Relaxed structures from a DFT study of these cases:
- solid Zr(C13H14Si)(NMe2)2 (C13H14Si has SMILES c1c[cH-]c([Si]2(c3cc[cH-]c3)CCC2)c1); molecular crystal, 2 formula units per primitive cell
- gaseous Zr(C13H14Si)(NMe2)2 (C13H14Si has SMILES c1c[cH-]c([Si]2(c3cc[cH-]c3)CCC2)c1); 2 formula units per primitive cell

They can include metastable forms, forms that only their symmetry keeps from distorting, and reference structures, such as a clean host or a free molecule. Many lattices were held, and may come from another functional.

The crystal (ZrSiC17H26N2), relaxed in rev-vdW-DF2 with the lattice free:
{"group": "P-1", "cell": {"a": 7.972, "b": 8.274, "c": 14.363, "alpha": 94.57, "beta": 98.29, "gamma": 113.83}, "sites": [["C", "2i", 0.1066, 0.3251, 0.4907], ["C", "2i", 0.1239, 0.5894, 0.262], ["C", "2i", 0.1758, 0.7595, 0.3148], ["C", "2i", 0.1906, 0.9919, 0.1427], ["C", "2i", 0.1952, 0.4435, 0.0535], ["C", "2i", 0.206, 0.1987, 0.4749], ["C", "2i", 0.2307, 0.9956, 0.7061], ["C", "2i", 0.2333, 0.9709, 0.8029], ["C", "2i", 0.2532, 0.4722, 0.5726], ["C", "2i", 0.2591, 0.1762, 0.699], ["C", "2i", 0.2652, 0.53, 0.2917], ["C", "2i", 0.2663, 0.1345, 0.8571], ["C", "2i", 0.2846, 0.2617, 0.794], ["C", "2i", 0.3388, 0.7178, 0.9967], ["C", "2i", 0.3505, 0.8069, 0.376], ["C", "2i", 0.4061, 0.6629, 0.3643], ["C", "2i", 0.4823, 0.2117, 0.2273], ["H", "2i", 0.0014, 0.4822, 0.7927], ["H", "2i", 0.0243, 0.7461, 0.4838], ["H", "2i", 0.0728, 0.3791, 0.4265], ["H", "2i", 0.0768, 0.4045, 0.9924], ["H", "2i", 0.097, 0.8405, 0.3082], ["H", "2i", 0.1077, 0.85, 0.1125], ["H", "2i", 0.1146, 0.0555, 0.4541], ["H", "2i", 0.1188, 0.0276, 0.1963], ["H", "2i", 0.1404, 0.3755, 0.1125], ["H", "2i", 0.1862, 0.0721, 0.0845], ["H", "2i", 0.1933, 0.5239, 0.6256], ["H", "2i", 0.2093, 0.894, 0.6468], ["H", "2i", 0.212, 0.6776, 0.9403], ["H", "2i", 0.2144, 0.8481, 0.8315], ["H", "2i", 0.265, 0.4032, 0.2643], ["H", "2i", 0.2758, 0.1581, 0.9338], ["H", "2i", 0.2919, 0.3888, 0.0306], ["H", "2i", 0.2956, 0.2422, 0.4216], ["H", "2i", 0.3139, 0.4017, 0.8147], ["H", "2i", 0.3498, 0.5849, 0.5434], ["H", "2i", 0.3685, 0.7517, 0.7471], ["H", "2i", 0.4037, 0.8649, 0.013], ["H", "2i", 0.4251, 0.2407, 0.2897], ["H", "2i", 0.4298, 0.9337, 0.4237], ["H", "2i", 0.4371, 0.6755, 0.9652], ["H", "2i", 0.4704, 0.3035, 0.1768], ["N", "2i", 0.2884, 0.6361, 0.0805], ["N", "2i", 0.3826, 0.0269, 0.1831], ["Si", "2i", 0.3442, 0.2995, 0.5995], ["Zr", "2i", 0.4299, 0.8025, 0.2114]]}

A free molecule (17 C, 26 H, 2 N, 1 Si and 1 Zr atoms), relaxed in rev-vdW-DF2:
47
pbc="F F F"
H 2.427 -0.191 2.558
H 1.798 1.154 3.542
H 3.334 1.344 2.661
H 2.471 3.332 1.609
H 0.91 3.159 2.457
H 0.956 3.273 0.668
H -0.882 1.997 -2.727
H 0.58 1.766 -3.718
H 0.274 3.341 -2.945
H 2.9 1.845 -0.882
H 2.457 3.237 -1.907
H 2.776 1.652 -2.66
H -3.857 -4.644 0.395
H -4.256 -2.922 0.582
H -3.372 -2.77 -1.728
H -2.235 -4.116 -1.421
H -1.663 -4.302 1.525
H -2.571 -3.031 2.395
H 3.344 -0.918 0.562
H 2.767 -0.673 -2.048
H -1.342 2.514 1.846
H -1.843 2.767 -0.779
H 1.202 -2.021 1.798
H 0.262 -1.576 -2.443
H -1.403 -0.106 2.464
H -2.252 0.295 -1.801
N 1.6 1.406 1.439
N 0.913 1.812 -1.618
C 2.317 0.9 2.592
C 1.47 2.853 1.546
C 0.185 2.243 -2.794
C 2.323 2.143 -1.771
C -3.434 -3.627 0.377
C -2.733 -3.241 -0.97
C -2.271 -3.391 1.402
C 2.412 -1.216 0.087
C 2.112 -1.089 -1.286
C -1.557 1.701 1.156
C -1.816 1.831 -0.225
C 1.284 -1.795 0.735
C 0.793 -1.571 -1.49
C -1.595 0.319 1.478
C -2.029 0.53 -0.76
C 0.275 -2.048 -0.245
C -1.922 -0.424 0.3
Si -1.546 -2.239 0.098
Zr 0.438 0.499 -0.052

A free molecule (17 C, 26 H, 2 N, 1 Si and 1 Zr atoms), relaxed in rev-vdW-DF2:
47
pbc="F F F"
H 2.373 -2.516 -2.825
H 2.43 -3.123 -1.148
H 2.817 -1.408 -1.498
H 0.091 -3.268 -3.075
H -1.151 -2.76 -1.896
H 0.129 -3.899 -1.41
H 2.222 3.185 -1.449
H 3.655 2.129 -1.368
H 2.598 2.317 0.061
H 1.411 1.96 -3.401
H 1.246 0.176 -3.305
H 2.865 0.929 -3.307
H -3.626 1.114 4.713
H -1.928 0.597 4.786
H -1.547 2.675 3.491
H -3.154 2.532 2.72
H -4.029 -0.344 2.734
H -2.771 -1.351 3.509
H -1.746 -0.798 -2.954
H -0.938 1.761 -2.886
H 2.351 -2.197 1.079
H 3.198 0.35 1.105
H -2.523 -1.502 -0.458
H -1.167 2.648 -0.356
H -0.254 -2.223 1.756
H 1.12 1.921 1.843
N 0.753 -1.876 -1.615
N 1.802 1.1 -1.479
C 2.154 -2.243 -1.771
C -0.084 -2.989 -2.013
C 2.599 2.224 -1.033
C 1.824 1.038 -2.935
C -2.752 0.845 4.099
C -2.291 1.966 3.104
C -2.996 -0.351 3.115
C -1.74 -0.157 -2.075
C -1.317 1.188 -2.043
C 1.753 -1.327 1.343
C 2.195 0.012 1.355
C -2.145 -0.526 -0.761
C -1.444 1.654 -0.708
C 0.381 -1.337 1.705
C 1.099 0.836 1.74
C -1.991 0.606 0.099
C -0.035 0.002 1.99
Si -1.817 0.55 1.952
Zr 0.381 -0.118 -0.532
